Relaxed structures: Hf4Ni3P8

The amount of Zr in Hf4Ni3P8 was varied, by putting it in place of one Hf atom (10-fold site) in cells of 30 and 15 atoms. In each cell the atoms and the lattice relaxed.

Hf4Ni3P8 (P-4m2), relaxed in r2SCAN+SOC:
{"group": "P-4m2", "cell": {"a": 3.571, "c": 17.364}, "sites": [["Hf", "2g", 0, 0.5, 0.1373], ["Hf", "2g", 0, 0.5, 0.6277], ["Ni", "1a", 0, 0, 0], ["Ni", "1b", 0.5, 0.5, 0], ["Ni", "1c", 0.5, 0.5, 0.5], ["P", "2e", 0, 0, 0.2546], ["P", "2f", 0.5, 0.5, 0.2546], ["P", "2g", 0, 0.5, 0.4283], ["P", "2g", 0, 0.5, 0.9197]]}

Zr substituting for Hf (10-fold site) in Hf4Ni3P8 (P-4m2), 12.5% Zr, relaxed in r2SCAN:
30
Lattice="-3.5773 3.5786 0 -3.5773 -3.5786 0 3.5773 0 17.3693" pbc="T T T"
Ni -1.788 -1.789 0.005
Ni -3.577 0.001 0.006
Ni 0 -0.001 0.006
Ni -1.789 1.789 0.005
P -5.366 0 1.391
P -1.789 0 1.391
Hf -3.577 -1.789 2.392
Hf -3.577 1.789 2.392
P -1.789 -1.789 4.417
P -3.577 0 4.419
P 0 0 4.419
P -1.788 1.789 4.417
Hf -5.366 0 6.453
Hf -1.789 0 6.453
P -3.577 -1.789 7.434
P -3.577 1.789 7.426
Ni -1.784 -1.789 8.668
Ni -1.793 1.789 8.668
P -1.789 0 9.911
P 1.789 0 9.911
Hf 0 -1.789 10.9
Zr 0 1.789 10.915
P -1.768 -1.789 12.964
P -3.577 0.018 12.96
P 0 -0.018 12.96
P -1.809 1.789 12.964
Hf -1.789 0 14.989
Hf 1.789 0 14.989
P 0 -1.789 15.992
P 0 1.789 15.987

Zr substituting for Hf (10-fold site) in Hf4Ni3P8 (P-4m2), 12.5% Zr, relaxed in PBEsol:
30
Lattice="-3.5562 3.558 0 -3.5562 -3.558 0 3.5562 0 17.185" pbc="T T T"
Ni -1.778 -1.779 0.004
Ni -3.556 0.001 0.005
Ni 0 -0.001 0.005
Ni -1.779 1.779 0.004
P -5.334 0 1.392
P -1.778 0 1.392
Hf -3.556 -1.779 2.362
Hf -3.556 1.779 2.362
P -1.778 -1.779 4.37
P -3.556 0 4.373
P 0 0 4.373
P -1.778 1.779 4.37
Hf -5.334 0 6.388
Hf -1.778 0 6.388
P -3.556 -1.779 7.349
P -3.556 1.779 7.34
Ni -1.773 -1.779 8.579
Ni -1.783 1.779 8.579
P -1.778 0 9.817
P 1.778 0 9.817
Hf 0 -1.779 10.786
Zr 0 1.779 10.795
P -1.766 -1.779 12.825
P -3.556 0.009 12.818
P 0 -0.009 12.818
P -1.79 1.779 12.825
Hf -1.778 0 14.832
Hf 1.778 0 14.832
P 0 -1.779 15.803
P 0 1.779 15.8

Zr substituting for Hf (10-fold site) in Hf4Ni3P8 (P-4m2), 12.5% Zr, relaxed in r2SCAN+SOC:
30
Lattice="-3.5758 3.5772 0 -3.5758 -3.5772 0 3.5758 0 17.3648" pbc="T T T"
Ni -1.787 -1.789 0.005
Ni -3.576 0.001 0.006
Ni 0 -0.001 0.006
Ni -1.789 1.789 0.005
P -5.364 0 1.391
P -1.788 0 1.391
Hf -3.576 -1.789 2.391
Hf -3.576 1.789 2.391
P -1.788 -1.789 4.415
P -3.576 0 4.415
P 0 0 4.415
P -1.788 1.789 4.415
Hf -5.364 0 6.451
Hf -1.788 0 6.451
P -3.576 -1.789 7.433
P -3.576 1.789 7.425
Ni -1.783 -1.789 8.666
Ni -1.793 1.789 8.666
P -1.788 0 9.908
P 1.788 0 9.908
Hf 0 -1.789 10.898
Zr 0 1.789 10.914
P -1.766 -1.789 12.961
P -3.576 0.018 12.958
P 0 -0.018 12.958
P -1.81 1.789 12.961
Hf -1.788 0 14.985
Hf 1.788 0 14.985
P 0 -1.789 15.987
P 0 1.789 15.981

Zr substituting for Hf (10-fold site) in Hf4Ni3P8 (P-4m2), 12.5% Zr, relaxed in HSE06:
30
Lattice="-3.5711 3.5729 0 -3.5711 -3.5729 0 3.5711 0 17.2836" pbc="T T T"
Ni -1.785 -1.786 0.003
Ni -3.571 0.001 0.004
Ni 0 -0.001 0.004
Ni -1.786 1.786 0.003
P -5.357 0 1.385
P -1.786 0 1.385
Hf -3.571 -1.786 2.364
Hf -3.571 1.786 2.364
P -1.786 -1.786 4.397
P -3.571 0 4.398
P 0 0 4.398
P -1.785 1.786 4.397
Hf -5.357 0 6.433
Hf -1.786 0 6.433
P -3.571 -1.786 7.398
P -3.571 1.786 7.391
Ni -1.782 -1.786 8.631
Ni -1.789 1.786 8.631
P -1.786 0 9.87
P 1.786 0 9.87
Hf 0 -1.786 10.839
Zr 0 1.786 10.852
P -1.771 -1.786 12.894
P -3.571 0.011 12.891
P 0 -0.011 12.891
P -1.8 1.786 12.894
Hf -1.786 0 14.927
Hf 1.786 0 14.927
P 0 -1.786 15.908
P 0 1.786 15.905

Zr substituting for Hf (10-fold site) in Hf4Ni3P8 (P-4m2), 25% Zr, relaxed in r2SCAN:
15
Lattice="3.5756 0 0 0 3.5775 0 0 0 17.4236" pbc="T T T"
Ni 0 0 0.011
Ni 1.788 1.789 0.01
P 1.788 0 1.401
Hf 0 1.789 2.393
P 0 0 4.427
P 1.788 1.789 4.427
Hf 1.788 0 6.469
P 0 1.789 7.446
Ni 1.788 1.789 8.68
P 1.788 0 9.923
Zr 0 1.789 10.938
P 0 0 13.013
P 1.788 1.789 13.019
Hf 1.788 0 15.053
P 0 1.789 16.044

Zr substituting for Hf (10-fold site) in Hf4Ni3P8 (P-4m2), 25% Zr, relaxed in PBEsol:
15
Lattice="3.5556 0 0 0 3.5579 0 0 0 17.2252" pbc="T T T"
Ni 0 0 0.009
Ni 1.778 1.779 0.009
P 1.778 0 1.402
Hf 0 1.779 2.362
P 0 0 4.38
P 1.778 1.779 4.379
Hf 1.778 0 6.4
P 0 1.779 7.354
Ni 1.778 1.779 8.585
P 1.778 0 9.824
Zr 0 1.779 10.813
P 0 0 12.858
P 1.778 1.779 12.865
Hf 1.778 0 14.881
P 0 1.779 15.841

Zr substituting for Hf (10-fold site) in Hf4Ni3P8 (P-4m2), 25% Zr, relaxed in r2SCAN+SOC:
15
Lattice="3.5748 0 0 0 3.5767 0 0 0 17.4186" pbc="T T T"
Ni 0 0 0.012
Ni 1.787 1.788 0.011
P 1.787 0 1.403
Hf 0 1.788 2.393
P 0 0 4.425
P 1.787 1.788 4.426
Hf 1.787 0 6.466
P 0 1.788 7.441
Ni 1.787 1.788 8.676
P 1.787 0 9.92
Zr 0 1.788 10.935
P 0 0 13.01
P 1.787 1.788 13.016
Hf 1.787 0 15.049
P 0 1.788 16.038

Zr substituting for Hf (10-fold site) in Hf4Ni3P8 (P-4m2), 25% Zr, relaxed in HSE06:
15
Lattice="3.568 0 0 0 3.5699 0 0 0 17.3393" pbc="T T T"
Ni 0 0 0.008
Ni 1.784 1.785 0.007
P 1.784 0 1.395
Hf 0 1.785 2.367
P 0 0 4.407
P 1.784 1.785 4.408
Hf 1.784 0 6.451
P 0 1.785 7.414
Ni 1.784 1.785 8.647
P 1.784 0 9.889
Zr 0 1.785 10.878
P 0 0 12.941
P 1.784 1.785 12.946
Hf 1.784 0 14.988
P 0 1.785 15.958
